Relaxed surfaces of Sc3Ni2Ga9 (Immm)

Miller indices refer to the conventional cell with roughly a = 4.0 Å, b = 9.7 Å, c = 11.8 Å. A slab's termination, or an adsorbate's site, needn't be the most stable one. Unless it was free, the lattice is the bulk crystal's, which may come from another functional.

A (123) slab (45 Ga, 10 Ni and 15 Sc atoms), relaxed in r2SCAN:
70
Lattice="7.818 0 0 -3.8357 11.8626 0 0 0 25.9273" pbc="T T F"
Ga 0.381 7.84 7.414
Ga 0.356 10.355 7.541
Ga 3.842 11.486 7.681
Ni 5.518 0.495 8.032
Ga 5.039 3.113 8.028
Ga 2.504 3.8 7.998
Sc -0.597 5.118 8.071
Ga -0.39 2.112 8.165
Ga -2.089 7.532 8.221
Sc 3.002 8.904 8.216
Sc 2.834 0.971 8.449
Ga 2.033 6.209 8.464
Ni 4.429 5.472 8.603
Ga -2.089 10.075 8.59
Ga 1.472 10.812 9.839
Ga 1.182 2.808 10.051
Ga 5.131 1.497 10.154
Ni 6.645 3.485 10.303
Ga 3.539 6.942 10.425
Sc 0.377 8.157 10.412
Ga -1.783 6.214 10.511
Sc 0.129 0.131 10.572
Ga 0.62 5.211 10.62
Sc 3.804 4.041 10.737
Ni -2.465 8.706 10.761
Ga -0.956 10.678 10.882
Ga 2.988 9.305 11.097
Ga 2.726 1.299 11.312
Ga 6.334 2.022 12.271
Ga 2.166 5.9 12.425
Ga 6.096 4.529 12.494
Ni -0.228 6.547 12.668
Ga -3.201 10.001 12.843
Sc 1.369 11.171 12.8
Sc 1.105 3.194 12.964
Ga -0.813 9.125 12.964
Sc 4.824 7.08 13.127
Ga 1.576 8.25 13.085
Ni -1.397 11.704 13.259
Ga 3.932 1.859 13.433
Ga 0.044 0.488 13.503
Ga 3.694 4.366 13.656
Ga -0.516 5.089 14.615
Ga 3.204 8.946 14.831
Ga -0.67 7.573 15.046
Sc 6.225 2.347 15.19
Ni 0.84 9.544 15.166
Ga 1.591 1.177 15.307
Ga 3.994 0.174 15.416
Sc 2.081 6.257 15.355
Sc -2.002 10.094 15.515
Ga 2.654 11.309 15.502
Ni 3.383 2.904 15.624
Ga 4.897 4.892 15.773
Ga 1.028 3.58 15.876
Ga 4.721 7.439 16.089
Ni 5.599 0.917 17.325
Ga 0.463 8.176 17.337
Ga 0.177 0.179 17.463
Sc -0.623 5.418 17.478
Sc 3.191 9.347 17.712
Ga 0.464 10.719 17.706
Ga 2.6 4.277 17.762
Sc 2.807 1.27 17.856
Ga -0.294 2.588 17.929
Ga 4.989 3.275 17.899
Ni 4.51 5.894 17.895
Ga 2.351 6.764 18.246
Ga -1.981 7.896 18.386
Ga -2.007 10.411 18.513

A (130) slab (45 Ga, 10 Ni and 15 Sc atoms), relaxed in r2SCAN with the first 24 atoms held:
70
Lattice="9.6406 0 0 2.5466 9.2982 0 0 0 26.759" pbc="T T F"
Sc 2.285 1.744 11.469
Sc 9.69 4.674 11.469
Sc 7.068 8.111 11.469
Ga 7.176 0.021 11.83
Ga 8.97 1.785 11.757
Ga 1.916 6.916 11.83
Ga 4.091 8.18 11.757
Ni 4.932 3.763 12.436
Ga 7.141 5.448 12.716
Ni 9.351 7.134 12.996
Ga 4.56 1.577 13.602
Ga 2.726 3.981 13.602
Ga 10.191 2.717 13.675
Ga 5.312 9.112 13.675
Sc 7.215 2.785 13.962
Sc 4.592 6.223 13.962
Sc 11.997 9.153 13.962
Ga 11.256 6.292 14.25
Ga 9.042 9.194 14.25
Ga 9.081 5.027 14.323
Ga 7.247 7.431 14.323
Ni 2.456 1.874 14.929
Ga 4.666 3.56 15.209
Ni 6.875 5.245 15.489
Ga 0.13 0.099 8.101
Ni 10.416 7.947 8.373
Ga 7.626 3.826 8.508
Ga 9.615 5.533 8.465
Ga 5.705 6.344 8.508
Ga 7.877 7.812 8.465
Ni 2.054 1.567 8.562
Ga 4.272 0.937 8.888
Ga 2.032 3.873 8.888
Sc 7.09 0.958 9.095
Sc 2.797 6.585 9.095
Sc 4.866 3.713 9.16
Ga 9.633 2.368 9.329
Ga 4.829 8.665 9.329
Ni 7.539 5.752 10.109
Ga 9.499 7.247 10.419
Ni 11.771 8.98 10.516
Ga 7.07 3.482 11.072
Ga 5.225 5.899 11.072
Ga 5.22 1.686 11.173
Ga 3.005 4.589 11.173
Ga 9.882 2.057 16.074
Ga 4.595 8.988 16.074
Ga 7.704 0.806 16.217
Ga 2.812 7.218 16.217
Sc 4.755 0.876 16.46
Sc 2.101 4.354 16.46
Sc 9.516 7.261 16.456
Ga 8.802 4.437 16.76
Ga 6.604 7.317 16.76
Ga 6.604 3.077 16.852
Ga 4.712 5.557 16.852
Ni 12.182 9.294 17.537
Ga 2.129 1.624 17.805
Ni 4.337 3.309 17.927
Ga 7.4 0.115 18.669
Ga 2.065 7.106 18.669
Sc 9.135 2.523 18.823
Sc 6.863 5.236 18.761
Sc 4.846 8.144 18.823
Ga 9.789 5.402 18.971
Ga 7.795 8.014 18.971
Ga 4.079 1.182 19.391
Ga 6.296 2.484 19.414
Ga 2.218 3.622 19.391
Ga 4.059 5.416 19.414

A (011) slab (36 Ga, 8 Ni and 12 Sc atoms), relaxed in r2SCAN with the first 20 atoms held:
56
Lattice="7.818 0 0 -2.035 7.7135 0 0 0 29.723" pbc="T T F"
Ga 5.682 1.499 12.551
Ga 4.664 5.356 12.551
Ga 0.25 2.129 13.5
Ga -0.768 5.985 13.5
Sc 2.877 0.759 13.706
Sc 1.86 4.616 13.706
Ga 4.487 3.246 13.913
Ga 3.469 7.103 13.913
Ga 0.073 0.019 14.862
Ga -0.945 3.876 14.862
Ga 2.981 2.849 15.814
Ga 1.963 6.706 15.814
Ni 0.631 2.229 15.899
Ni -0.386 6.086 15.899
Sc 5.634 1.486 16.042
Sc 4.616 5.343 16.042
Ga 2.334 0.616 16.777
Ga 1.316 4.472 16.777
Ga 6.742 3.841 17.412
Ga 5.725 7.698 17.412
Ga 6.081 1.607 7.554
Ga 1.953 0.507 8.219
Ga 0.987 4.395 8.195
Sc 3.474 2.902 8.699
Sc 2.415 6.9 8.693
Ni 6.33 3.682 8.883
Ni 5.293 7.637 8.885
Ga 0.415 2.189 9.293
Ga -0.633 6.006 9.291
Ga 4.717 5.375 9.615
Ga 5.686 1.492 10.043
Ga 3.303 0.864 10.694
Ga 2.451 4.778 10.658
Sc 0.163 0.045 11.359
Sc -0.874 3.894 11.355
Ni 4.142 3.15 11.488
Ni 3.143 7.02 11.49
Ga 1.735 2.563 11.564
Ga 0.742 6.342 11.572
Ga 4.371 3.21 18.02
Ga 3.325 7.072 17.993
Sc 1.113 2.365 18.742
Ni 5.173 5.508 18.701
Sc 0.081 6.198 18.841
Ni 6.148 1.602 18.851
Ga 3.708 0.996 18.984
Ga 2.767 4.843 19.048
Ga 6.72 3.813 20.052
Ga 5.695 7.693 20.088
Sc 2.922 7.044 20.934
Sc 3.798 2.98 21.006
Ga 2.336 0.422 21.052
Ga 1.254 4.695 21.074
Ga 5.122 5.433 21.192
Ga 6.347 1.702 21.508
Ga 0.953 2.352 21.823
